Relaxed surfaces of TiZr3O8 (Fmm2)

Miller indices refer to the conventional cell with roughly a = 7.2 Å, b = 7.0 Å, c = 10.4 Å. A slab's termination, or an adsorbate's site, needn't be the most stable one. Unless it was free, the lattice is the bulk crystal's, which may come from another functional.

A (001) slab (16 O, 2 Ti and 6 Zr atoms), relaxed in r2SCAN+rVV10 with the first 8 atoms held:
24
Lattice="5.0318 0 0 -0.1541 5.0294 0 0 0 24.7359" pbc="T T F"
Ti 2.439 2.515 10.976
Zr 0 0 11.08
O 1.388 1.432 12.027
O 3.489 3.598 12.027
O 3.99 1.01 12.709
O 0.888 4.019 12.709
Zr 2.516 0 13.689
Zr -0.077 2.515 13.689
O 3.675 1.316 7.498
O 1.203 3.714 7.498
Zr 2.516 0 8.473
Zr -0.077 2.515 8.473
O 1.082 1.116 9.375
O 3.796 3.914 9.375
O 3.64 1.35 10.15
O 1.238 3.679 10.15
O 1.41 1.453 14.594
O 3.468 3.576 14.594
O 3.838 1.158 15.454
O 1.04 3.871 15.454
Zr 2.439 2.515 16.235
Ti 0 0 16.352
O 1.139 1.174 17.185
O 3.739 3.855 17.185

A (110) slab (40 O, 5 Ti and 15 Zr atoms), relaxed in r2SCAN+rVV10 with the first 20 atoms held:
60
Lattice="5.0318 0 0 0 10.4181 0 0 0 27.365" pbc="T T F"
O 1.397 1.63 12.178
O 1.25 4.237 12.321
O 3.489 6.157 12.251
O 3.496 8.791 12.258
O 1.035 9.446 12.529
O 3.827 0.948 12.599
O 3.821 3.582 12.593
O 0.888 6.839 12.672
Zr 2.362 2.609 13.683
Zr 4.878 5.21 13.683
Zr 2.362 7.818 13.683
Ti 4.878 10.316 13.683
O 3.836 6.839 14.693
O 0.896 0.948 14.766
O 0.903 3.582 14.772
O 3.689 9.446 14.836
O 3.474 4.237 15.044
O 1.234 6.157 15.114
O 1.228 8.791 15.107
O 3.327 1.63 15.187
O 3.725 3.886 7.616
O 1.167 6.239 7.622
O 3.893 0.987 7.736
O 0.972 9.148 7.715
Zr 4.934 5.085 8.643
Zr 2.818 2.471 8.682
Zr 2.038 7.664 8.665
Ti 4.991 10.306 8.671
O 3.823 6.727 9.416
O 1.044 3.527 9.507
O 1.289 0.902 9.558
O 3.751 9.319 9.725
O 3.591 4.104 10.15
O 3.687 1.522 10.218
O 1.231 6.16 10.188
O 1.294 8.703 10.226
Zr 4.808 7.727 11.117
Zr 2.445 10.365 11.148
Zr 5.015 2.648 11.189
Ti 2.415 5.12 11.168
Zr 4.741 2.648 16.176
Ti 2.308 5.12 16.197
Zr 4.948 7.727 16.248
Zr 2.279 10.365 16.217
O 1.037 1.522 17.147
O 3.43 8.703 17.139
O 1.133 4.104 17.215
O 3.492 6.16 17.177
O 0.973 9.319 17.64
O 3.434 0.902 17.807
O 3.679 3.527 17.858
O 0.9 6.727 17.949
Zr 1.905 2.471 18.683
Zr 4.822 5.085 18.722
Zr 2.686 7.664 18.701
Ti 4.765 10.306 18.695
O 0.83 0.987 19.629
O 0.999 3.886 19.749
O 3.556 6.239 19.744
O 3.752 9.148 19.65

A (102) slab (40 O, 5 Ti and 15 Zr atoms), relaxed in r2SCAN+rVV10 with the first 24 atoms held:
60
Lattice="7.0063 0 0 -3.5031 8.9063 0 0 0 26.2734" pbc="T T F"
Ti 0 5.8 11.584
Zr 3.503 5.861 11.668
O 0 8.566 11.725
O 0 3.948 11.847
O 3.503 3.705 12.022
O 3.503 7.99 12.14
O -1.509 6.414 12.436
O 1.509 6.414 12.436
O 1.518 1.978 12.459
O 5.488 1.978 12.459
Zr -1.752 8.851 12.727
Zr 1.752 8.851 12.727
Ti 3.503 2.87 13.696
Zr 0 2.931 13.781
O 3.503 5.636 13.838
O 3.503 1.018 13.96
O 0 0.775 14.135
O 0 5.06 14.253
O 1.994 3.484 14.548
O 5.012 3.484 14.548
O -1.518 7.954 14.572
O 1.518 7.954 14.572
Zr -1.752 5.921 14.84
Zr 1.752 5.921 14.84
O 0 5.551 7.639
O 3.503 5.661 7.609
O -1.62 8.146 8.363
O 1.62 8.146 8.363
Zr -1.742 6.104 8.465
Zr 1.742 6.104 8.465
O 0 2.538 9.569
Zr 0 8.816 9.584
Ti 3.503 8.768 9.556
O 3.503 2.084 9.771
O 3.503 6.993 9.863
O 0 6.715 9.961
O 1.979 4.868 10.192
O 5.027 4.868 10.192
O 1.471 0.513 10.451
O 5.535 0.513 10.451
Zr 1.703 2.842 10.609
Zr 5.304 2.842 10.609
Zr 0 8.904 15.842
O 0 2.647 15.861
Ti 3.503 8.903 15.884
O 3.503 7.04 16.223
O 3.503 2.066 16.307
O 0 6.848 16.434
O 1.96 4.952 16.581
O 5.046 4.952 16.581
O 1.528 0.61 16.716
O 5.479 0.61 16.716
Zr 1.753 2.978 16.881
Zr 5.253 2.978 16.881
Ti 0 5.691 18.038
Zr 3.503 5.682 18.021
O 0 3.758 18.075
O 3.503 3.696 18.219
O -1.608 6.151 18.797
O 1.608 6.151 18.797

A (101) slab (32 O, 4 Ti and 12 Zr atoms), relaxed in r2SCAN+rVV10 with the first 20 atoms held:
48
Lattice="6.3389 0 0 0 7.0063 0 0 0 25.8855" pbc="T T F"
O 0.108 0 11.132
Ti 4.196 3.503 11.337
Zr 4.282 0 11.396
Zr 1.115 1.752 11.398
Zr 1.115 5.255 11.398
O 5.059 1.994 11.936
O 5.059 5.012 11.936
O 2.538 3.503 12.203
O 2.367 0 12.449
O 0.885 1.985 13.437
O 0.885 5.021 13.437
O 4.793 0 13.517
O 4.389 3.503 14.1
Ti 2.138 0 14.305
Zr 5.396 1.752 14.367
Zr 2.223 3.503 14.365
Zr 5.396 5.255 14.367
O 3.001 1.509 14.904
O 3.001 5.497 14.904
O 0.48 0 15.171
O 5.097 1.951 7.541
O 5.097 5.056 7.541
O 2.633 0 7.567
O 2.153 3.503 7.883
Ti 6.219 0 8.442
Zr 3.238 1.735 8.392
Zr 6.264 3.503 8.433
Zr 3.238 5.272 8.392
O 0.793 1.463 8.998
O 0.793 5.543 8.998
O 4.625 0 9.294
O 4.381 3.503 9.484
O 2.95 1.521 10.455
O 0.499 3.503 10.506
O 2.95 5.485 10.455
O 0.309 3.503 15.447
O 5.154 1.532 16.361
O 5.154 5.474 16.361
O 2.742 3.503 16.459
O 2.327 0 17.136
Zr 0.09 0 17.329
Zr 3.391 1.733 17.28
Zr 3.391 5.273 17.28
Ti 0.026 3.503 17.358
O 0.918 1.976 17.901
O 0.918 5.03 17.901
O 4.617 3.503 18.124
O 4.628 0 18.306
